Relaxed structures from a DFT study of the etch step (*N)2(*NH)ZrF + HF(g) + H2O(g) → (*N)2ZrF2···*NH2 + H2O(g) (HF adding across the Zr-N back bond (to *NH), with H2O as the proton's relay; Zr in place of the reacting Si atom; the site also has a dative bond to *NH) on β-Si3N4(0001) with 6.0 NH2 and 6.0 NH per nm²

They can include metastable forms, forms that only their symmetry keeps from distorting, and reference structures, such as a clean host or a free molecule. Many lattices were held, and may come from another functional. Learned potentials proposed many of the starting structures, and made any amorphous part.

A slab (2 F, 46 H, 68 N, 1 O, 44 Si and 1 Zr atoms), relaxed in r2SCAN+rVV10 with the first 60 atoms held:
162
Lattice="13.1581 0 0 -6.5791 11.3953 0 0 0 25" pbc="T T F"
H 10.907 0.976 6
H 6.859 1.361 6
H 1.971 1.461 6
H 4.328 4.775 6
H 0.28 5.159 6
H 8.55 5.26 6
H -2.251 8.573 6
H 6.859 8.958 6
H 1.971 9.058 6
H 4.546 1.866 6.36
H -0.657 2.727 6.36
H 9.269 3.005 6.359
H -2.033 5.664 6.36
H 5.922 6.525 6.36
H 2.689 6.803 6.359
H 4.546 9.463 6.36
H -0.657 10.323 6.36
H -3.89 10.602 6.359
N 8.772 0 7.197
Si 10.487 0.212 7.197
Si 7.731 1.379 7.197
Si 1.52 2.207 7.197
N -0.203 2.392 7.197
N 4.609 2.426 7.197
N 8.752 2.779 7.197
N 2.193 3.798 7.197
Si 3.908 4.011 7.197
Si 1.152 5.177 7.197
Si 8.099 6.006 7.197
N -1.97 6.225 7.197
N 6.376 6.191 7.197
N 2.173 6.577 7.197
N -4.386 7.597 7.197
Si -2.672 7.809 7.197
Si 7.731 8.975 7.197
Si 1.52 9.804 7.197
N -0.203 9.989 7.197
N 4.609 10.023 7.197
N -4.406 10.375 7.197
N 4.386 0 8.649
N 10.985 1.02 8.649
N 1.97 1.372 8.649
N 6.783 1.406 8.649
Si 5.059 1.591 8.649
Si -1.152 2.42 8.649
Si 9.251 3.586 8.649
N -2.193 3.799 8.649
N 4.406 4.818 8.649
N 0.203 5.205 8.649
N 8.549 5.171 8.649
Si -1.52 5.389 8.649
Si 5.427 6.218 8.649
Si 2.672 7.384 8.649
N 4.386 7.597 8.649
N -2.173 8.617 8.649
N 1.97 8.969 8.649
N 6.782 9.003 8.649
Si 5.059 9.188 8.649
Si -1.152 10.017 8.649
Si -3.908 11.183 8.649
N 8.777 0.005 10.133
Si 10.499 0.206 10.103
Si 7.738 1.393 10.103
Si 1.503 2.205 10.113
N -0.226 2.401 10.105
N 4.626 2.417 10.096
N 8.75 2.803 10.101
N 2.194 3.795 10.136
Si 3.909 3.999 10.107
Si 1.158 5.181 10.11
Si 8.081 6.005 10.099
N -1.953 6.221 10.094
N 6.356 6.192 10.098
N 2.18 6.589 10.094
N 8.767 7.588 10.134
Si -2.669 7.798 10.099
Si 7.736 8.973 10.098
Si 1.515 9.807 10.098
N -0.208 9.981 10.088
N 4.618 10.011 10.097
N -4.361 10.33 10.067
N 1.967 1.298 11.472
Si 5.077 1.583 11.549
Si -1.146 9.994 11.546
Si -3.869 11.171 11.485
N 10.996 1.009 11.562
N 6.798 1.414 11.56
Si -1.159 2.435 11.584
Si 9.241 3.626 11.553
N -2.207 3.823 11.635
N 4.401 4.797 11.569
N 0.224 5.207 11.569
N 8.531 5.202 11.563
Si -1.492 5.398 11.557
Si 5.406 6.2 11.554
Si 2.662 7.394 11.557
N -2.179 8.613 11.55
N 1.959 8.976 11.553
N 6.803 9.061 11.57
Si 5.073 9.187 11.558
N -2.164 11.381 11.623
N 4.386 7.599 11.651
N 4.523 2.432 12.921
N 8.726 2.745 12.93
N 6.433 6.242 12.921
N -2.021 6.279 12.926
N 2.164 6.53 12.942
N -0.157 9.998 12.939
Si 10.463 0.228 13.005
Si 7.72 1.366 13.023
N -0.267 2.448 13.026
Si 3.885 4.024 13.047
Si 8.127 6.063 13.012
Si -2.667 7.85 13.025
Si 7.745 9.035 13.029
Si 1.533 9.799 13.014
N 4.543 10.039 12.953
N -4.415 10.453 12.965
Si 1.155 5.137 13.051
N -4.38 7.662 13.182
N 2.184 11.392 13.179
N 2.21 3.815 13.288
Zr 1.663 1.796 13.446
H -0.502 3.274 13.587
H 2.925 6.488 13.621
H 4.013 9.411 13.567
H -3.651 10.382 13.644
H -0.52 10.661 13.624
H 4.385 1.837 13.737
H 9.364 2.882 13.705
H -2.349 5.646 13.651
H 5.991 6.755 13.676
N 6.746 1.31 14.444
H 11.366 1.952 14.369
N 4.434 4.887 14.447
N 0.119 5.116 14.427
N 8.655 5.233 14.437
N -2.243 8.75 14.428
N 2.115 8.974 14.417
H 5.855 9.392 14.404
N 10.988 1.016 14.483
H 1.813 8.017 14.548
N 6.831 9.134 14.506
H 8.22 4.345 14.646
H 5.431 4.961 14.601
H -0.48 5.902 14.624
H -1.271 8.942 14.623
H 6.12 2.068 14.674
H 12.545 0.563 14.837
F 2.958 1.264 14.9
O 0.39 0.491 15.006
H -5.988 10.917 15.03
H 10.296 0.989 15.223
H 6.947 8.373 15.161
H 7.176 0.925 15.272
H 3.959 4.585 15.29
H 0.488 4.68 15.261
H 8.729 5.804 15.269
H -2.768 8.549 15.267
H 2.059 9.502 15.278
H 0.667 1.696 16.005
F 0.725 2.632 16.216

A slab (2 F, 46 H, 68 N, 1 O, 44 Si and 1 Zr atoms), relaxed in r2SCAN+rVV10 with the first 60 atoms held:
162
Lattice="13.1581 0 0 -6.5791 11.3953 0 0 0 25" pbc="T T F"
H 10.907 0.976 6
H 6.859 1.361 6
H 1.971 1.461 6
H 4.328 4.775 6
H 0.28 5.159 6
H 8.55 5.26 6
H -2.251 8.573 6
H 6.859 8.958 6
H 1.971 9.058 6
H 4.546 1.866 6.36
H -0.657 2.727 6.36
H 9.269 3.005 6.359
H -2.033 5.664 6.36
H 5.922 6.525 6.36
H 2.689 6.803 6.359
H 4.546 9.463 6.36
H -0.657 10.323 6.36
H -3.89 10.602 6.359
N 8.772 0 7.197
Si 10.487 0.212 7.197
Si 7.731 1.379 7.197
Si 1.52 2.207 7.197
N -0.203 2.392 7.197
N 4.609 2.426 7.197
N 8.752 2.779 7.197
N 2.193 3.798 7.197
Si 3.908 4.011 7.197
Si 1.152 5.177 7.197
Si 8.099 6.006 7.197
N -1.97 6.225 7.197
N 6.376 6.191 7.197
N 2.173 6.577 7.197
N -4.386 7.597 7.197
Si -2.672 7.809 7.197
Si 7.731 8.975 7.197
Si 1.52 9.804 7.197
N -0.203 9.989 7.197
N 4.609 10.023 7.197
N -4.406 10.375 7.197
N 4.386 0 8.649
N 10.985 1.02 8.649
N 1.97 1.372 8.649
N 6.783 1.406 8.649
Si 5.059 1.591 8.649
Si -1.152 2.42 8.649
Si 9.251 3.586 8.649
N -2.193 3.799 8.649
N 4.406 4.818 8.649
N 0.203 5.205 8.649
N 8.549 5.171 8.649
Si -1.52 5.389 8.649
Si 5.427 6.218 8.649
Si 2.672 7.384 8.649
N 4.386 7.597 8.649
N -2.173 8.617 8.649
N 1.97 8.969 8.649
N 6.782 9.003 8.649
Si 5.059 9.188 8.649
Si -1.152 10.017 8.649
Si -3.908 11.183 8.649
N 8.772 0.015 10.138
Si 10.496 0.208 10.112
Si 7.73 1.401 10.108
Si 1.515 2.194 10.123
N -0.22 2.404 10.106
N 4.612 2.415 10.092
N 8.752 2.803 10.102
N 2.195 3.793 10.146
Si 3.909 4.003 10.106
Si 1.16 5.182 10.114
Si 8.079 6.003 10.099
N -1.946 6.22 10.094
N 6.357 6.19 10.094
N 2.177 6.592 10.098
N 8.771 7.582 10.127
Si -2.668 7.796 10.097
Si 7.738 8.966 10.095
Si 1.516 9.812 10.099
N -0.207 9.984 10.086
N 4.617 10.016 10.093
N -4.36 10.323 10.061
N 1.959 1.286 11.482
Si 5.05 1.57 11.539
Si -1.185 2.427 11.541
N -2.174 8.605 11.548
Si -1.146 9.988 11.543
Si -3.884 11.157 11.485
N 10.997 1.001 11.587
N 6.779 1.447 11.568
Si 9.239 3.629 11.552
N -2.203 3.822 11.627
N 4.408 4.802 11.567
N 0.231 5.196 11.584
N 8.525 5.198 11.563
Si -1.488 5.401 11.558
Si 5.411 6.212 11.555
Si 2.668 7.413 11.553
N 4.39 7.605 11.634
N 1.958 8.987 11.553
N 6.81 9.054 11.56
Si 5.084 9.19 11.551
N -2.172 11.367 11.61
N 4.393 2.396 12.899
N 8.744 2.748 12.934
N -2.039 6.267 12.923
N 6.427 6.264 12.927
N 2.17 6.561 12.943
N -0.158 10 12.934
N 4.57 10.043 12.933
Si 10.455 0.195 13.048
Si 7.72 1.382 13.023
N -0.256 2.453 13.034
Si 3.89 4.053 13.048
Si 8.119 6.069 13.008
Si -2.675 7.845 13.02
Si 7.727 9.038 13.036
Si 1.535 9.806 13.023
N -4.412 10.449 12.979
Si 1.164 5.184 13.076
N 8.747 0.012 13.158
N -4.385 7.665 13.17
N 2.21 3.847 13.32
Zr 1.92 1.797 13.51
H -0.348 3.389 13.46
H -2.428 5.633 13.619
H 6.077 6.939 13.607
H 4.213 9.404 13.643
H -3.635 10.346 13.64
H -0.556 10.614 13.641
H -0.837 1.902 13.682
H 9.417 2.86 13.684
H 2.902 6.57 13.652
H 4.622 1.906 13.762
N 6.74 1.382 14.443
N 4.487 4.847 14.441
N 0.124 5.144 14.425
N 8.668 5.238 14.425
N -2.236 8.736 14.426
N 6.736 8.944 14.445
N 2.098 9.005 14.438
N 10.972 0.897 14.523
H 5.454 5.122 14.525
H 8.254 4.336 14.618
H -0.609 5.821 14.556
H -1.258 8.889 14.624
H 6.123 9.726 14.632
H 1.758 8.078 14.65
H 6.287 2.231 14.756
F 3.217 1.112 14.901
H 11.871 0.698 14.954
O 0.662 1.103 15.111
H 7.09 0.863 15.236
H 10.349 1.367 15.16
H 0.316 4.587 15.249
H 4.051 4.608 15.32
H 8.688 5.805 15.263
H -2.751 8.504 15.264
H 7.25 8.694 15.281
H 2.189 9.577 15.266
H 1.272 0.628 15.688
H 0.159 2.191 15.913
F -0.193 2.975 16.423

A slab (2 F, 46 H, 68 N, 1 O, 44 Si and 1 Zr atoms), relaxed in r2SCAN+rVV10 with the first 60 atoms held:
162
Lattice="13.1581 0 0 -6.5791 11.3953 0 0 0 25" pbc="T T F"
H 10.907 0.976 6
H 6.859 1.361 6
H 1.971 1.461 6
H 4.328 4.775 6
H 0.28 5.159 6
H 8.55 5.26 6
H -2.251 8.573 6
H 6.859 8.958 6
H 1.971 9.058 6
H 4.546 1.866 6.36
H -0.657 2.727 6.36
H 9.269 3.005 6.359
H -2.033 5.664 6.36
H 5.922 6.525 6.36
H 2.689 6.803 6.359
H 4.546 9.463 6.36
H -0.657 10.323 6.36
H -3.89 10.602 6.359
N 8.772 0 7.197
Si 10.487 0.212 7.197
Si 7.731 1.379 7.197
Si 1.52 2.207 7.197
N -0.203 2.392 7.197
N 4.609 2.426 7.197
N 8.752 2.779 7.197
N 2.193 3.798 7.197
Si 3.908 4.011 7.197
Si 1.152 5.177 7.197
Si 8.099 6.006 7.197
N -1.97 6.225 7.197
N 6.376 6.191 7.197
N 2.173 6.577 7.197
N -4.386 7.597 7.197
Si -2.672 7.809 7.197
Si 7.731 8.975 7.197
Si 1.52 9.804 7.197
N -0.203 9.989 7.197
N 4.609 10.023 7.197
N -4.406 10.375 7.197
N 4.386 0 8.649
N 10.985 1.02 8.649
N 1.97 1.372 8.649
N 6.783 1.406 8.649
Si 5.059 1.591 8.649
Si -1.152 2.42 8.649
Si 9.251 3.586 8.649
N -2.193 3.799 8.649
N 4.406 4.818 8.649
N 0.203 5.205 8.649
N 8.549 5.171 8.649
Si -1.52 5.389 8.649
Si 5.427 6.218 8.649
Si 2.672 7.384 8.649
N 4.386 7.597 8.649
N -2.173 8.617 8.649
N 1.97 8.969 8.649
N 6.782 9.003 8.649
Si 5.059 9.188 8.649
Si -1.152 10.017 8.649
Si -3.908 11.183 8.649
N 8.772 0.015 10.137
Si 10.497 0.208 10.112
Si 7.73 1.401 10.108
Si 1.515 2.193 10.123
N -0.22 2.405 10.106
N 4.611 2.415 10.092
N 8.753 2.803 10.101
N 2.194 3.793 10.146
Si 3.909 4.003 10.106
Si 1.16 5.182 10.114
Si 8.079 6.002 10.1
N -1.946 6.22 10.093
N 6.356 6.189 10.094
N 2.177 6.592 10.098
N 8.771 7.581 10.128
Si -2.668 7.796 10.097
Si 7.739 8.965 10.095
Si 1.516 9.812 10.099
N -0.207 9.984 10.086
N 4.618 10.017 10.094
N -4.36 10.322 10.061
N 1.957 1.286 11.482
Si 5.049 1.571 11.539
Si -1.185 2.428 11.54
N -2.176 8.605 11.548
Si -1.147 9.988 11.541
Si -3.885 11.157 11.486
N 10.998 1.001 11.587
N 6.779 1.45 11.569
Si 9.239 3.628 11.552
N -2.204 3.822 11.624
N 4.408 4.802 11.568
N 0.231 5.197 11.584
N 8.523 5.195 11.563
Si -1.489 5.401 11.557
Si 5.412 6.211 11.556
Si 2.668 7.412 11.553
N 4.39 7.605 11.634
N 1.957 8.987 11.554
N 6.81 9.054 11.56
Si 5.085 9.189 11.551
N -2.173 11.367 11.609
N 4.392 2.395 12.899
N 8.75 2.745 12.936
N -2.039 6.267 12.922
N 6.428 6.263 12.927
N 2.172 6.561 12.944
N -0.159 10.001 12.932
N 4.569 10.044 12.933
Si 10.454 0.195 13.045
Si 7.72 1.382 13.023
N -0.259 2.459 13.035
Si 3.888 4.051 13.048
Si 8.12 6.067 13.01
Si -2.676 7.845 13.019
Si 7.727 9.037 13.037
Si 1.533 9.805 13.023
N -4.411 10.447 12.979
Si 1.164 5.185 13.076
N 8.746 0.011 13.161
N -4.386 7.664 13.172
N 2.208 3.846 13.32
H -0.34 3.402 13.448
Zr 1.913 1.795 13.512
H -2.438 5.634 13.616
H 6.076 6.937 13.608
H 4.213 9.405 13.643
H -3.633 10.343 13.639
H -0.559 10.613 13.64
H -0.852 1.931 13.691
H 9.455 2.814 13.664
H 2.906 6.567 13.65
H 4.621 1.905 13.762
N 6.737 1.383 14.441
N 4.487 4.846 14.441
N 0.124 5.146 14.424
N 8.677 5.236 14.422
N -2.235 8.738 14.424
N 6.735 8.946 14.444
N 2.095 9.004 14.439
N 10.955 0.932 14.512
H 5.456 5.112 14.524
H 8.316 4.307 14.592
H -0.614 5.818 14.551
H 1.76 8.073 14.646
H -1.255 8.887 14.618
H 6.128 9.732 14.632
H 6.291 2.235 14.755
F 3.209 1.116 14.904
H 11.847 0.721 14.955
O 0.649 1.091 15.103
H 7.079 0.858 15.233
H 10.284 1.275 15.181
H 0.316 4.589 15.248
H 4.051 4.606 15.32
H 8.675 5.786 15.27
H -2.745 8.5 15.264
H 7.248 8.692 15.28
H 2.167 9.574 15.27
H 1.255 0.608 15.679
H 0.171 2.19 15.915
F -0.159 2.979 16.43

A slab (2 F, 46 H, 68 N, 1 O, 44 Si and 1 Zr atoms), relaxed in r2SCAN+rVV10 with the first 60 atoms held:
162
Lattice="13.1581 0 0 -6.5791 11.3953 0 0 0 25" pbc="T T F"
H 10.907 0.976 6
H 6.859 1.361 6
H 1.971 1.461 6
H 4.328 4.775 6
H 0.28 5.159 6
H 8.55 5.26 6
H -2.251 8.573 6
H 6.859 8.958 6
H 1.971 9.058 6
H 4.546 1.866 6.36
H -0.657 2.727 6.36
H 9.269 3.005 6.359
H -2.033 5.664 6.36
H 5.922 6.525 6.36
H 2.689 6.803 6.359
H 4.546 9.463 6.36
H -0.657 10.323 6.36
H -3.89 10.602 6.359
N 8.772 0 7.197
Si 10.487 0.212 7.197
Si 7.731 1.379 7.197
Si 1.52 2.207 7.197
N -0.203 2.392 7.197
N 4.609 2.426 7.197
N 8.752 2.779 7.197
N 2.193 3.798 7.197
Si 3.908 4.011 7.197
Si 1.152 5.177 7.197
Si 8.099 6.006 7.197
N -1.97 6.225 7.197
N 6.376 6.191 7.197
N 2.173 6.577 7.197
N -4.386 7.597 7.197
Si -2.672 7.809 7.197
Si 7.731 8.975 7.197
Si 1.52 9.804 7.197
N -0.203 9.989 7.197
N 4.609 10.023 7.197
N -4.406 10.375 7.197
N 4.386 0 8.649
N 10.985 1.02 8.649
N 1.97 1.372 8.649
N 6.783 1.406 8.649
Si 5.059 1.591 8.649
Si -1.152 2.42 8.649
Si 9.251 3.586 8.649
N -2.193 3.799 8.649
N 4.406 4.818 8.649
N 0.203 5.205 8.649
N 8.549 5.171 8.649
Si -1.52 5.389 8.649
Si 5.427 6.218 8.649
Si 2.672 7.384 8.649
N 4.386 7.597 8.649
N -2.173 8.617 8.649
N 1.97 8.969 8.649
N 6.782 9.003 8.649
Si 5.059 9.188 8.649
Si -1.152 10.017 8.649
Si -3.908 11.183 8.649
N 8.769 0.015 10.137
Si 10.494 0.207 10.109
Si 7.725 1.4 10.109
Si 1.519 2.187 10.138
N -0.219 2.396 10.112
N 4.607 2.411 10.094
N 8.755 2.797 10.098
N 2.197 3.792 10.131
Si 3.909 4 10.099
Si 1.164 5.178 10.106
Si 8.085 6.004 10.097
N -1.954 6.213 10.094
N 6.365 6.199 10.087
N 2.181 6.591 10.097
N 8.773 7.585 10.128
Si -2.667 7.793 10.097
Si 7.74 8.97 10.093
Si 1.511 9.814 10.097
N -0.212 9.986 10.09
N 4.619 10.017 10.095
N -4.373 10.338 10.068
N 1.959 1.313 11.522
Si 5.034 1.565 11.544
Si 9.249 3.618 11.547
N 4.432 4.807 11.545
Si 5.423 6.217 11.546
Si 2.668 7.417 11.55
N 1.956 8.99 11.55
Si -1.162 9.987 11.542
Si -3.91 11.173 11.505
N 10.992 0.997 11.587
N 6.768 1.448 11.569
Si -1.174 2.414 11.554
N -2.195 3.81 11.631
N 0.23 5.2 11.567
N 8.533 5.184 11.555
Si -1.487 5.393 11.554
N 4.391 7.605 11.638
N -2.172 8.592 11.55
N 6.806 9.032 11.556
Si 5.084 9.188 11.553
N -2.189 11.364 11.617
N 4.397 2.4 12.92
N 8.749 2.737 12.929
N 6.435 6.241 12.921
N -2.011 6.256 12.929
N 2.153 6.594 12.949
N -0.173 9.994 12.934
N 4.566 10.042 12.942
Si 10.436 0.19 13.032
Si 7.713 1.38 13.017
Si 3.911 4.069 13.018
Si 1.17 5.197 13.043
Si 8.126 6.035 13.008
Si -2.667 7.825 13.02
Si 7.734 8.986 13.021
Si 1.519 9.799 13.017
N -4.414 10.383 12.959
N 8.73 0.003 13.148
N -0.262 2.423 13.063
N 2.239 3.885 13.201
N -4.374 7.623 13.173
H -0.328 3.367 13.481
Zr 1.932 1.881 13.592
H -2.376 5.622 13.637
H 2.901 6.566 13.642
H 6.088 6.915 13.603
H 4.172 9.398 13.629
H -3.638 10.328 13.624
H -0.583 10.589 13.649
H -0.863 1.905 13.723
H 9.444 2.818 13.665
H 4.705 1.938 13.772
N 4.469 4.865 14.432
N 0.157 5.087 14.416
N 8.669 5.2 14.426
N -2.232 8.713 14.433
N 6.739 8.867 14.426
N 2.09 9.013 14.442
N 10.909 0.958 14.509
N 6.751 1.403 14.451
H 8.282 4.284 14.603
H 5.438 5.117 14.554
H 1.775 8.074 14.64
H -1.253 8.86 14.631
H 6.081 9.605 14.631
H -0.517 5.793 14.658
F 3.18 0.897 14.817
H 6.357 2.269 14.794
H 11.709 0.574 15.002
O 0.534 0.384 15.068
H 7.043 0.82 15.222
H 10.172 1.203 15.155
H 0.496 4.52 15.186
H -5.376 11.103 15.233
H 4.001 4.61 15.292
H 8.663 5.762 15.268
H -2.747 8.473 15.269
H 7.197 8.527 15.26
H 2.122 9.587 15.274
F 1.21 2.674 15.442
H 0.75 1.163 15.647

A slab (2 F, 46 H, 68 N, 1 O, 44 Si and 1 Zr atoms), relaxed in r2SCAN+rVV10 with the first 60 atoms held:
162
Lattice="13.1581 0 0 -6.5791 11.3953 0 0 0 25" pbc="T T F"
H 10.907 0.976 6
H 6.859 1.361 6
H 1.971 1.461 6
H 4.328 4.775 6
H 0.28 5.159 6
H 8.55 5.26 6
H -2.251 8.573 6
H 6.859 8.958 6
H 1.971 9.058 6
H 4.546 1.866 6.36
H -0.657 2.727 6.36
H 9.269 3.005 6.359
H -2.033 5.664 6.36
H 5.922 6.525 6.36
H 2.689 6.803 6.359
H 4.546 9.463 6.36
H -0.657 10.323 6.36
H -3.89 10.602 6.359
N 8.772 0 7.197
Si 10.487 0.212 7.197
Si 7.731 1.379 7.197
Si 1.52 2.207 7.197
N -0.203 2.392 7.197
N 4.609 2.426 7.197
N 8.752 2.779 7.197
N 2.193 3.798 7.197
Si 3.908 4.011 7.197
Si 1.152 5.177 7.197
Si 8.099 6.006 7.197
N -1.97 6.225 7.197
N 6.376 6.191 7.197
N 2.173 6.577 7.197
N -4.386 7.597 7.197
Si -2.672 7.809 7.197
Si 7.731 8.975 7.197
Si 1.52 9.804 7.197
N -0.203 9.989 7.197
N 4.609 10.023 7.197
N -4.406 10.375 7.197
N 4.386 0 8.649
N 10.985 1.02 8.649
N 1.97 1.372 8.649
N 6.783 1.406 8.649
Si 5.059 1.591 8.649
Si -1.152 2.42 8.649
Si 9.251 3.586 8.649
N -2.193 3.799 8.649
N 4.406 4.818 8.649
N 0.203 5.205 8.649
N 8.549 5.171 8.649
Si -1.52 5.389 8.649
Si 5.427 6.218 8.649
Si 2.672 7.384 8.649
N 4.386 7.597 8.649
N -2.173 8.617 8.649
N 1.97 8.969 8.649
N 6.782 9.003 8.649
Si 5.059 9.188 8.649
Si -1.152 10.017 8.649
Si -3.908 11.183 8.649
N 8.777 0.004 10.134
Si 10.499 0.206 10.103
Si 7.738 1.392 10.102
Si 1.503 2.204 10.114
N -0.226 2.399 10.106
N 4.624 2.416 10.096
N 8.751 2.801 10.1
N 2.194 3.795 10.136
Si 3.909 3.998 10.107
Si 1.158 5.181 10.11
Si 8.081 6.004 10.099
N -1.953 6.221 10.094
N 6.357 6.193 10.097
N 2.18 6.589 10.094
N 8.768 7.588 10.133
Si -2.668 7.798 10.099
Si 7.736 8.973 10.097
Si 1.514 9.807 10.098
N -0.209 9.981 10.088
N 4.619 10.012 10.097
N -4.362 10.331 10.067
N 1.966 1.301 11.476
Si 5.077 1.583 11.55
Si -1.147 9.995 11.546
Si -3.872 11.172 11.487
N 10.995 1.008 11.563
N 6.798 1.414 11.56
Si -1.159 2.434 11.584
Si 9.241 3.625 11.552
N -2.207 3.822 11.635
N 4.401 4.798 11.568
N 0.225 5.206 11.569
N 8.532 5.201 11.563
Si -1.492 5.397 11.557
Si 5.406 6.2 11.553
Si 2.662 7.394 11.556
N -2.179 8.613 11.55
N 1.958 8.976 11.553
N 6.803 9.058 11.569
Si 5.073 9.187 11.557
N -2.166 11.382 11.624
N 4.386 7.599 11.651
N 4.528 2.435 12.923
N 8.725 2.746 12.932
N 6.433 6.24 12.921
N -2.021 6.278 12.925
N 2.165 6.53 12.941
N -0.158 9.999 12.939
Si 10.463 0.226 13.005
Si 7.72 1.366 13.023
N -0.27 2.445 13.028
Si 3.888 4.025 13.047
Si 8.127 6.061 13.011
Si -2.667 7.85 13.024
Si 7.745 9.032 13.027
Si 1.532 9.799 13.013
N 4.543 10.037 12.953
N -4.417 10.45 12.964
Si 1.156 5.138 13.051
N -4.38 7.659 13.182
N 2.184 11.392 13.178
N 2.212 3.816 13.289
Zr 1.663 1.8 13.453
H -0.502 3.273 13.589
H -2.352 5.646 13.649
H 2.924 6.492 13.623
H 4.014 9.409 13.567
H -3.655 10.385 13.645
H -0.521 10.662 13.623
H 4.385 1.838 13.736
H 9.374 2.87 13.7
H 5.986 6.736 13.683
N 6.748 1.308 14.445
H 11.383 1.941 14.366
N 4.436 4.888 14.449
N 0.118 5.122 14.425
N 8.654 5.234 14.438
N -2.243 8.748 14.428
N 2.115 8.974 14.417
H 5.855 9.382 14.402
N 10.985 1.014 14.483
H 1.809 8.019 14.549
N 6.833 9.127 14.507
H 8.231 4.339 14.643
H 5.433 4.947 14.607
H -0.481 5.91 14.615
H -1.274 8.946 14.623
H 6.122 2.063 14.68
H 12.54 0.542 14.838
F 2.967 1.24 14.89
O 0.384 0.468 15.007
H -5.994 10.892 15.028
H 6.944 8.355 15.15
H 10.291 1 15.221
H 7.173 0.91 15.27
H 3.954 4.589 15.289
H 0.488 4.693 15.263
H 8.713 5.806 15.27
H -2.773 8.555 15.266
H 2.057 9.505 15.277
H 0.678 1.685 15.953
F 0.774 2.635 16.094

A slab (2 F, 46 H, 68 N, 1 O, 44 Si and 1 Zr atoms), relaxed in r2SCAN+rVV10 with the first 60 atoms held:
162
Lattice="13.1581 0 0 -6.5791 11.3953 0 0 0 25" pbc="T T F"
H 10.907 0.976 6
H 6.859 1.361 6
H 1.971 1.461 6
H 4.328 4.775 6
H 0.28 5.159 6
H 8.55 5.26 6
H -2.251 8.573 6
H 6.859 8.958 6
H 1.971 9.058 6
H 4.546 1.866 6.36
H -0.657 2.727 6.36
H 9.269 3.005 6.359
H -2.033 5.664 6.36
H 5.922 6.525 6.36
H 2.689 6.803 6.359
H 4.546 9.463 6.36
H -0.657 10.323 6.36
H -3.89 10.602 6.359
N 8.772 0 7.197
Si 10.487 0.212 7.197
Si 7.731 1.379 7.197
Si 1.52 2.207 7.197
N -0.203 2.392 7.197
N 4.609 2.426 7.197
N 8.752 2.779 7.197
N 2.193 3.798 7.197
Si 3.908 4.011 7.197
Si 1.152 5.177 7.197
Si 8.099 6.006 7.197
N -1.97 6.225 7.197
N 6.376 6.191 7.197
N 2.173 6.577 7.197
N -4.386 7.597 7.197
Si -2.672 7.809 7.197
Si 7.731 8.975 7.197
Si 1.52 9.804 7.197
N -0.203 9.989 7.197
N 4.609 10.023 7.197
N -4.406 10.375 7.197
N 4.386 0 8.649
N 10.985 1.02 8.649
N 1.97 1.372 8.649
N 6.783 1.406 8.649
Si 5.059 1.591 8.649
Si -1.152 2.42 8.649
Si 9.251 3.586 8.649
N -2.193 3.799 8.649
N 4.406 4.818 8.649
N 0.203 5.205 8.649
N 8.549 5.171 8.649
Si -1.52 5.389 8.649
Si 5.427 6.218 8.649
Si 2.672 7.384 8.649
N 4.386 7.597 8.649
N -2.173 8.617 8.649
N 1.97 8.969 8.649
N 6.782 9.003 8.649
Si 5.059 9.188 8.649
Si -1.152 10.017 8.649
Si -3.908 11.183 8.649
N 8.771 0.011 10.131
Si 10.495 0.21 10.107
Si 7.737 1.403 10.105
Si 1.504 2.208 10.104
N -0.223 2.394 10.108
N 4.618 2.418 10.093
N 8.755 2.808 10.104
N 2.193 3.799 10.139
Si 3.908 4.002 10.107
Si 1.155 5.185 10.115
Si 8.083 5.999 10.104
N -1.954 6.214 10.099
N 6.358 6.194 10.098
N 2.179 6.591 10.095
N 8.766 7.585 10.139
Si -2.669 7.793 10.099
Si 7.734 8.969 10.097
Si 1.516 9.811 10.096
N -0.207 9.976 10.085
N 4.613 10.014 10.093
N -4.36 10.323 10.061
N 1.99 1.296 11.447
Si 5.068 1.578 11.539
N -2.181 8.61 11.55
Si -1.141 9.986 11.541
Si -3.857 11.165 11.469
N 10.988 1.005 11.565
N 6.789 1.437 11.562
Si -1.145 2.41 11.596
Si 9.251 3.619 11.569
N 4.407 4.8 11.569
N 0.225 5.21 11.577
N 8.536 5.199 11.571
Si -1.493 5.389 11.567
Si 5.406 6.209 11.552
Si 2.658 7.401 11.556
N 4.384 7.604 11.647
N 1.956 8.982 11.552
N 6.801 9.078 11.571
Si 5.066 9.196 11.556
N -2.156 11.373 11.607
N -2.189 3.806 11.661
N 4.445 2.404 12.904
N -2.034 6.277 12.93
N 6.433 6.259 12.917
N 2.156 6.544 12.942
N -0.163 9.997 12.939
N 4.527 10.041 12.949
Si 10.457 0.241 13.027
Si 7.72 1.379 13.02
N -0.193 2.362 13.016
N 8.74 2.749 12.951
Si 3.896 4.036 13.05
Si 8.127 6.07 13.017
Si -2.675 7.851 13.024
Si 7.745 9.063 13.026
Si 1.53 9.807 13.012
N -4.388 10.469 12.964
Si 1.144 5.155 13.068
N 8.749 0.003 13.168
N -4.394 7.681 13.193
N 2.22 3.848 13.303
Zr 1.761 1.827 13.405
H 9.506 2.669 13.625
H -2.406 5.645 13.638
H 2.897 6.533 13.641
H 3.994 9.412 13.56
H -3.594 10.337 13.601
H -0.528 10.663 13.618
H -0.547 3.064 13.673
H 5.978 6.735 13.687
H 4.525 1.87 13.764
H 5.828 9.491 14.295
N 10.823 1.139 14.441
N 6.718 1.326 14.433
N 0.137 5.14 14.449
N 8.667 5.249 14.429
N -2.252 8.769 14.422
N 2.107 8.985 14.421
N 4.495 4.849 14.453
N 6.802 9.25 14.486
H 11.756 1.471 14.62
H 8.43 4.275 14.55
H 5.495 4.917 14.586
H -0.559 5.844 14.625
H 1.774 8.042 14.577
H -1.276 8.947 14.608
H 6.221 2.164 14.707
F 3.011 1.402 15.017
H -6.028 10.855 15.061
H 7.175 0.928 15.243
H 6.865 8.501 15.163
O 0.788 0.42 15.282
H 10.348 0.863 15.289
H 4.03 4.55 15.303
H 0.394 4.604 15.264
H 8.685 5.76 15.3
H -2.758 8.53 15.264
H 2.075 9.533 15.271
H 1.724 0.43 15.575
H 0.132 1.614 16.047
F -0.146 2.494 16.318
